Relaxed surfaces of LaSc2N3 (P-3m1)

Miller indices refer to the conventional cell with roughly a = 3.4 Å, c = 8.2 Å. A slab's termination, or an adsorbate's site, needn't be the most stable one. Unless it was free, the lattice is the bulk crystal's, which may come from another functional.

A (10-12) slab (5 La, 15 N and 10 Sc atoms), relaxed in r2SCAN:
30
Lattice="3.3522 0 0 0 10.1749 0 0 0 25.4599" pbc="T T F"
La 0 6.946 7.65
N 1.676 5.034 7.925
Sc 0 3.303 8.118
N 1.676 8.773 8.105
Sc 0 0.149 8.231
N 1.676 1.749 8.156
N 0 3.273 10.233
Sc 1.676 1.717 10.343
La 1.676 5.305 10.3
N 0 7.117 10.298
Sc 1.676 8.637 10.332
N 0 0.078 10.365
Sc 0 0.033 12.607
N 1.676 1.619 12.589
La 0 3.549 12.73
N 1.676 8.636 12.73
N 1.676 5.478 12.871
Sc 0 7.064 12.853
Sc 1.676 5.38 15.117
N 0 7.019 15.095
Sc 1.676 8.635 15.127
La 1.676 1.792 15.16
N 0 3.825 15.227
N 0 10.155 15.162
Sc 0 6.948 17.229
Sc 0 3.794 17.342
N 1.676 5.349 17.304
N 1.676 8.499 17.355
N 1.676 2.063 17.535
La 0 0.151 17.81

A (10-11) slab (10 La, 30 N and 20 Sc atoms), relaxed in r2SCAN:
60
Lattice="6.7043 0 0 1.6761 8.8456 0 0 0 29.3513" pbc="T T F"
La 1.668 8.02 7.279
N 3.174 6.688 8.228
N 6.859 6.68 8.24
Sc 5.045 5.372 8.867
Sc 1.671 5.293 8.96
N 6.707 0.662 9.436
N 3.362 3.809 9.405
N 6.68 3.829 9.447
Sc 1.713 2.414 9.871
Sc 4.99 2.445 9.858
N 3.346 0.985 10.314
La 3.398 7.981 10.26
La 6.661 8.001 10.27
N 5.018 5.986 10.877
N 1.689 5.999 10.979
Sc 3.359 4.542 11.507
Sc 6.695 4.489 11.5
N 1.64 2.936 11.975
N 5.059 2.947 11.985
Sc 3.352 1.452 12.438
Sc 6.704 1.468 12.646
N 3.322 8.812 12.927
N 6.735 8.811 12.897
La 1.674 6.963 13.225
La 5.032 6.992 13.223
N 3.367 5.05 13.666
N 6.689 5.077 13.747
Sc 1.679 3.595 14.19
Sc 5.022 3.603 14.179
N 6.708 2.027 14.659
N 3.348 2.054 14.693
Sc 1.673 0.486 15.161
Sc 5.035 0.478 15.172
N 5.043 7.85 15.604
N 1.662 7.877 15.685
La 6.701 5.936 16.129
La 3.354 5.964 16.126
N 1.706 4.115 16.424
N 4.997 4.116 16.454
Sc 3.352 2.613 16.706
Sc 6.704 2.63 16.914
N 1.712 1.146 17.377
N 4.998 1.135 17.366
Sc 1.669 8.385 17.844
Sc 5.038 8.438 17.852
N 3.339 6.928 18.373
N 6.715 6.942 18.475
N 6.711 3.097 19.037
La 1.631 4.947 19.091
La 5.071 4.926 19.082
Sc 5.067 1.637 19.493
Sc 1.639 1.668 19.48
N 3.376 0.253 19.904
N 6.695 0.273 19.946
N 3.349 3.419 19.915
Sc 3.357 7.635 20.392
Sc 6.687 7.555 20.484
N 1.855 6.24 21.123
N 4.873 6.248 21.112
La 3.36 4.907 22.072
